Relaxed structures: P63/mmc C(0001) on P42/mnm GeO2(110)

14 cells of C(0001) on 4 of GeO2(110), with [5-4-10] along [1-10]; the film is strained by +2.2% and −4.2% in the plane and −0.3% along its normal. The learned potential PET-MAD placed the film on the substrate, for up to three pairs of terminations. DFT then relaxed up to 6 Å on each side of the interface, with the rest of the substrate held and the rest of the film rigid, and the same atoms of each slab alone.

The interface (C112Ge48O96), relaxed in r2SCAN+rVV10:
256
Lattice="0 6.2219 0 -11.5011 0 0 0 0 44.8" pbc="T T F"
O -8.629 0.003 6.723
O -5.753 0.003 6.723
O -2.878 0.003 6.723
O -0.003 0.003 6.723
O -10.064 1.957 7.821
O -7.189 1.957 7.821
O -4.314 1.957 7.821
O -1.438 1.957 7.821
O -10.065 4.259 7.812
O -7.19 4.259 7.812
O -4.315 4.259 7.812
O -1.44 4.259 7.812
Ge -10.066 6.22 7.798
Ge -7.191 6.22 7.798
Ge -4.315 6.22 7.798
Ge -1.44 6.22 7.798
Ge -8.627 3.109 8.108
Ge -5.752 3.109 8.108
Ge -2.877 3.109 8.108
Ge -0.002 3.109 8.108
O -8.625 6.217 9.163
O -5.75 6.217 9.163
O -2.875 6.217 9.163
O 0 6.217 9.163
O -8.626 3.111 9.905
O -5.751 3.111 9.905
O -2.876 3.111 9.905
O -0.001 3.111 9.905
Ge -8.626 6.221 11.036
Ge -5.751 6.221 11.036
Ge -2.876 6.221 11.036
Ge 0 6.221 11.036
O -10.064 1.223 11.089
O -7.189 1.223 11.089
O -4.313 1.223 11.089
O -1.438 1.223 11.089
Ge -10.064 3.11 11.144
Ge -7.188 3.11 11.144
Ge -4.313 3.11 11.144
Ge -1.438 3.11 11.144
O -10.063 4.997 11.094
O -7.188 4.997 11.094
O -4.313 4.997 11.094
O -1.438 4.997 11.094
O -8.626 3.111 12.301
O -5.751 3.111 12.301
O -2.875 3.111 12.301
O 0 3.111 12.301
O -8.626 0 12.992
O -5.751 0 12.992
O -2.875 0 12.992
O 0 0 12.992
Ge -10.063 0 14.202
Ge -7.188 0 14.202
Ge -4.313 0 14.202
Ge -1.438 0 14.202
O -10.063 1.901 14.202
O -7.188 1.901 14.202
O -4.313 1.901 14.202
O -1.438 1.901 14.202
Ge -8.626 3.111 14.202
Ge -5.751 3.111 14.202
Ge -2.875 3.111 14.202
Ge 0 3.111 14.202
O -10.063 4.321 14.202
O -7.188 4.321 14.202
O -4.313 4.321 14.202
O -1.438 4.321 14.202
O -8.626 0 15.412
O -5.751 0 15.412
O -2.875 0 15.412
O 0 0 15.412
O -8.626 3.111 16.103
O -5.751 3.111 16.103
O -2.875 3.111 16.103
O 0 3.111 16.103
Ge -8.626 0 17.313
Ge -5.751 0 17.313
Ge -2.875 0 17.313
Ge 0 0 17.313
O -10.063 1.21 17.313
O -7.188 1.21 17.313
O -4.313 1.21 17.313
O -1.438 1.21 17.313
Ge -10.063 3.111 17.313
Ge -7.188 3.111 17.313
Ge -4.313 3.111 17.313
Ge -1.438 3.111 17.313
O -10.063 5.012 17.313
O -7.188 5.012 17.313
O -4.313 5.012 17.313
O -1.438 5.012 17.313
O -8.626 3.111 18.523
O -5.751 3.111 18.523
O -2.875 3.111 18.523
O 0 3.111 18.523
O -8.626 0 19.214
O -5.751 0 19.214
O -2.875 0 19.214
O 0 0 19.214
Ge -10.064 0 20.377
Ge -7.188 0 20.375
Ge -4.313 0 20.376
Ge -1.438 0 20.376
O -10.063 1.888 20.428
O -7.188 1.888 20.425
O -4.313 1.886 20.427
O -1.438 1.887 20.428
O -10.063 4.334 20.428
O -7.188 4.334 20.425
O -4.313 4.334 20.426
O -1.438 4.334 20.426
Ge -8.625 3.111 20.483
Ge -5.75 3.111 20.483
Ge -2.876 3.111 20.483
Ge 0 3.111 20.483
O -8.625 0 21.617
O -5.75 0.001 21.618
O -2.875 0.002 21.619
O -0.001 0 21.618
O -8.626 3.111 22.354
O -5.748 3.113 22.354
O -2.873 3.111 22.353
O 0 3.112 22.353
Ge -11.499 0 23.418
Ge -8.625 0 23.417
Ge -5.749 0.001 23.417
Ge -2.874 0 23.418
O -10.061 1.157 23.697
O -7.188 1.158 23.694
O -4.311 1.158 23.695
O -1.435 1.157 23.697
Ge -10.063 3.111 23.714
Ge -7.187 3.112 23.713
Ge -4.309 3.112 23.713
Ge -1.435 3.111 23.714
O -10.062 5.065 23.699
O -7.186 5.066 23.696
O -4.312 5.065 23.695
O -1.436 5.064 23.697
O -11.499 3.112 24.793
O -8.625 3.116 24.79
O -5.748 3.115 24.789
O -2.872 3.111 24.792
C -10.794 0.383 27.54
C -0.396 5.727 27.544
C -9.432 6.172 27.54
C -1.758 6.159 27.547
C -6.967 0.394 27.559
C -8.329 0.826 27.56
C -4.504 0.841 27.577
C -5.866 1.272 27.594
C -2.039 1.286 27.575
C -11.077 1.73 27.58
C -3.401 1.716 27.604
C -8.61 2.172 27.608
C -0.937 2.162 27.6
C -9.971 2.601 27.605
C -6.148 2.617 27.642
C -7.508 3.047 27.633
C -3.682 3.062 27.644
C -5.043 3.489 27.645
C -1.218 3.508 27.617
C -10.255 3.947 27.593
C -2.579 3.936 27.625
C -7.79 4.393 27.595
C -0.114 4.381 27.587
C -9.153 4.823 27.568
C -5.324 4.835 27.595
C -6.686 5.267 27.57
C -2.861 5.282 27.575
C -4.223 5.713 27.567
C -9.463 0.135 30.945
C -5.637 0.148 30.95
C -6.999 0.578 30.949
C -0.708 1.036 30.948
C -1.529 5.037 30.949
C -10.565 5.481 30.945
C -2.891 5.466 30.949
C -8.101 5.925 30.946
C -0.425 5.91 30.945
C -3.172 0.592 30.95
C -4.534 1.022 30.953
C -9.745 1.482 30.95
C -2.07 1.466 30.952
C -11.107 1.911 30.952
C -7.279 1.926 30.956
C -8.641 2.356 30.955
C -4.815 2.369 30.959
C -6.176 2.8 30.96
C -2.35 2.814 30.958
C -3.712 3.243 30.96
C -11.388 3.258 30.954
C -8.923 3.704 30.953
C -1.248 3.69 30.955
C -10.285 4.133 30.951
C -6.458 4.147 30.955
C -7.819 4.578 30.951
C -3.994 4.591 30.954
C -5.356 5.022 30.952
C -9.449 0.145 34.304
C -1.775 0.133 34.304
C -10.812 0.577 34.304
C -6.985 0.589 34.304
C -8.347 1.021 34.304
C -4.52 1.034 34.304
C -5.883 1.466 34.304
C -2.056 1.478 34.304
C -11.092 1.923 34.304
C -3.418 1.91 34.304
C -8.628 2.367 34.304
C -0.954 2.355 34.304
C -9.99 2.799 34.304
C -6.163 2.811 34.304
C -7.526 3.243 34.304
C -3.699 3.256 34.304
C -5.061 3.688 34.304
C -1.234 3.7 34.304
C -10.271 4.145 34.304
C -2.597 4.132 34.304
C -7.806 4.589 34.304
C -0.132 4.577 34.304
C -9.169 5.021 34.304
C -5.342 5.034 34.304
C -6.704 5.466 34.304
C -2.877 5.478 34.304
C -4.24 5.91 34.304
C -0.413 5.922 34.304
C -9.511 0.263 37.86
C -5.684 0.276 37.86
C -7.046 0.708 37.86
C -3.22 0.72 37.86
C -4.582 1.152 37.86
C -0.755 1.165 37.86
C -9.792 1.609 37.86
C -2.117 1.596 37.86
C -11.154 2.041 37.86
C -7.327 2.053 37.86
C -8.69 2.485 37.86
C -4.863 2.498 37.86
C -6.225 2.93 37.86
C -2.398 2.942 37.86
C -11.435 3.387 37.86
C -3.76 3.374 37.86
C -8.97 3.831 37.86
C -1.296 3.818 37.86
C -10.332 4.263 37.86
C -6.506 4.276 37.86
C -7.868 4.707 37.86
C -4.041 4.72 37.86
C -5.404 5.152 37.86
C -1.577 5.164 37.86
C -10.613 5.609 37.86
C -2.939 5.596 37.86
C -0.474 6.04 37.86
C -8.149 6.053 37.86
